Relaxed surfaces of NaBH4 (P42/nmc)

Miller indices refer to the conventional cell with roughly a = 4.3 Å, c = 5.8 Å. A slab's termination, or an adsorbate's site, needn't be the most stable one. Unless it was free, the lattice is the bulk crystal's, which may come from another functional.

A (110) slab (8 B, 32 H and 8 Na atoms), relaxed in r2SCAN:
48
Lattice="5.8022 0 0 0 6.0729 0 0 0 25.3411" pbc="T T F"
H 0.746 0.816 7.363
H 2.155 2.22 7.363
H 5.056 3.853 7.363
H 3.647 5.257 7.363
B 1.451 1.518 8.073
B 4.352 4.555 8.073
Na 4.352 1.518 8.215
Na 1.451 4.555 8.215
H 2.142 0.812 8.795
H 0.759 2.224 8.795
H 3.66 3.849 8.795
H 5.043 5.261 8.795
H 5.05 0.81 10.456
H 3.654 2.226 10.456
H 0.752 3.847 10.456
H 2.149 5.263 10.456
Na 1.451 1.518 11.129
Na 4.352 4.555 11.129
B 4.352 1.518 11.162
B 1.451 4.555 11.162
H 3.651 0.814 11.865
H 5.053 2.223 11.865
H 2.151 3.85 11.865
H 0.75 5.259 11.865
H 0.75 0.814 13.476
H 2.151 2.223 13.476
H 5.053 3.85 13.476
H 3.651 5.259 13.476
B 1.451 1.518 14.18
Na 4.352 1.518 14.212
Na 1.451 4.555 14.212
B 4.352 4.555 14.18
H 2.149 0.81 14.886
H 0.752 2.226 14.886
H 3.654 3.847 14.886
H 5.05 5.263 14.886
H 5.043 0.812 16.546
H 3.66 2.224 16.546
H 0.759 3.849 16.546
H 2.142 5.261 16.546
Na 1.451 1.518 17.126
Na 4.352 4.555 17.126
B 4.352 1.518 17.268
B 1.451 4.555 17.268
H 3.647 0.816 17.979
H 5.056 2.22 17.979
H 2.155 3.853 17.979
H 0.746 5.257 17.979

A (001) slab (4 B, 16 H and 4 Na atoms), relaxed in r2SCAN:
24
Lattice="4.2942 0 0 0 4.2942 0 0 0 24.9215" pbc="T T F"
H 2.227 1.074 7.357
H 4.214 1.074 7.357
B 3.221 1.074 8.064
Na 1.074 3.221 8.185
H 3.221 0.081 8.78
H 3.221 2.066 8.78
H 1.074 2.221 10.33
H 1.074 4.22 10.33
Na 3.221 1.074 10.988
B 1.074 3.221 11.029
H 0.075 3.221 11.726
H 2.072 3.221 11.726
H 2.222 1.074 13.196
H 4.219 1.074 13.196
B 3.221 1.074 13.893
Na 1.074 3.221 13.934
H 3.221 0.074 14.592
H 3.221 2.073 14.592
H 1.074 2.229 16.141
H 1.074 4.213 16.141
Na 3.221 1.074 16.737
B 1.074 3.221 16.858
H 0.08 3.221 17.564
H 2.067 3.221 17.564

A (210) slab (12 B, 48 H and 12 Na atoms), relaxed in r2SCAN with the first 26 atoms held:
72
Lattice="5.8022 0 0 0 9.6022 0 0 0 27.1681" pbc="T T F"
H 3.653 8.229 11.63
H 2.15 3.293 11.697
B 1.451 2.401 12.144
Na 4.352 2.401 12.144
H 5.051 9.568 12.076
H 5.051 4.835 12.211
H 2.15 1.508 12.59
H 3.653 6.174 12.658
H 0.751 2.847 13.037
Na 1.451 5.281 13.104
B 4.352 5.281 13.104
H 0.751 7.715 13.171
H 3.653 4.388 13.55
H 2.15 9.055 13.618
H 5.051 5.728 13.997
H 5.051 0.994 14.132
B 1.451 8.162 14.064
Na 4.352 8.162 14.064
H 2.15 7.269 14.511
H 3.653 2.333 14.578
Na 1.451 1.44 15.024
B 4.352 1.44 15.024
H 0.751 8.608 14.957
H 0.751 3.875 15.092
H 3.653 0.547 15.471
H 2.15 5.214 15.538
H 0.605 0.276 7.444
H 2.024 1.639 7.782
B 1.421 0.683 8.257
H 5.033 3.039 8.343
Na 4.345 0.78 8.501
H 2.193 9.374 8.533
H 3.648 4.371 8.829
H 0.855 1.039 9.285
B 4.35 3.471 9.258
H 0.759 5.822 9.27
Na 1.44 3.388 9.372
H 3.65 2.584 9.726
H 2.218 7.078 9.742
H 5.063 3.881 10.159
B 1.446 6.245 10.187
H 5.007 8.702 10.249
Na 4.34 6.161 10.359
H 2.066 5.329 10.705
H 3.621 0.429 10.778
Na 1.454 9.088 11.025
H 0.742 6.752 11.05
B 4.339 9.131 11.183
H 0.744 1.955 11.259
H 5.058 1.886 15.909
B 1.463 4.312 15.986
Na 4.348 4.355 16.144
H 5.06 6.691 16.118
H 2.181 3.412 16.39
H 3.736 8.114 16.463
Na 1.462 7.283 16.809
H 0.795 4.741 16.919
B 4.357 7.198 16.981
H 0.739 9.562 17.009
H 2.153 1.256 17.442
H 3.584 6.365 17.426
Na 4.362 0.453 17.796
B 1.452 0.37 17.91
H 4.947 2.802 17.883
H 5.043 7.621 17.898
H 2.154 9.072 18.339
H 3.61 4.069 18.635
Na 1.457 3.061 18.667
H 0.769 0.802 18.825
B 4.381 3.158 18.911
H 3.778 2.202 19.386
H 5.197 3.564 19.724

A (113) slab (14 B, 56 H and 14 Na atoms), relaxed in r2SCAN:
84
Lattice="6.0729 0 0 3.0365 10.8003 0 0 0 28.9922" pbc="T T F"
H 3.586 10.551 7.587
H 5.063 9.332 8.155
H 2.136 0.504 8.535
B 4.424 10.334 8.45
Na 7.541 10.278 8.647
H 6.843 8.052 9.094
H 3.872 10.153 9.528
H 5.179 1.468 9.726
H 2.147 6.818 9.805
B 7.567 7.817 10.047
Na 4.552 7.925 10.125
H 8.319 8.758 10.25
H 3.912 0.243 10.704
H 3.916 5.623 10.745
Na 1.566 1.093 10.828
B 4.547 1.292 10.754
H 3.772 2.222 10.906
H 6.887 7.658 11.046
H 5.403 4.554 11.497
H 5.308 9.674 11.546
H 5.312 1.21 11.703
B 4.628 5.464 11.722
Na 1.578 5.504 11.78
H 1.108 3.127 12.02
H 5.249 6.485 11.964
H 3.83 8.575 12.31
B 4.565 9.527 12.499
Na 7.616 9.5 12.469
H 3.883 10.529 12.641
H 3.934 5.194 12.693
H 2.279 1.907 13.075
B 1.584 2.905 13.125
Na 4.551 2.925 13.135
H 2.256 7.202 13.229
H 2.269 3.851 13.474
H 5.232 9.329 13.495
H 3.879 0.512 13.816
H 6.765 2.738 13.939
H 6.905 6.018 13.985
Na 4.571 6.971 14.153
B 7.591 7.007 14.18
H 6.866 7.976 14.323
H 8.316 10.171 14.669
B 4.555 0.34 14.812
Na 1.502 0.375 14.839
H 5.241 1.328 15.007
H 5.381 4.608 15.053
H 2.194 6.834 15.177
H 3.804 3.495 15.518
H 3.877 8.817 15.497
H 3.817 0.144 15.763
Na 1.522 4.422 15.857
B 4.489 4.441 15.867
H 3.794 5.439 15.918
H 2.139 2.152 16.299
H 5.226 7.618 16.351
B 4.545 8.619 16.493
Na 7.567 8.647 16.524
H 5.279 9.571 16.683
H 0.824 0.861 17.028
H 4.965 4.219 16.972
Na 4.495 1.842 17.213
B 1.445 1.882 17.27
H 6.834 6.136 17.289
H 3.801 8.472 17.446
H 6.743 2.792 17.496
H 8.296 10.489 17.947
H 2.301 5.124 18.086
H 2.157 1.723 18.247
B 7.599 6.054 18.238
Na 4.507 6.253 18.164
H 2.161 7.103 18.289
H 6.863 9.388 18.742
Na 4.558 10.222 18.868
B 7.615 10.329 18.946
H 3.926 0.528 19.187
H 6.967 5.879 19.267
H 5.237 7.994 19.464
H 8.339 10.094 19.899
Na 7.641 7.869 20.345
H 3.937 6.842 20.457
B 4.685 7.813 20.542
H 4.047 8.814 20.838
H 5.523 7.596 21.405
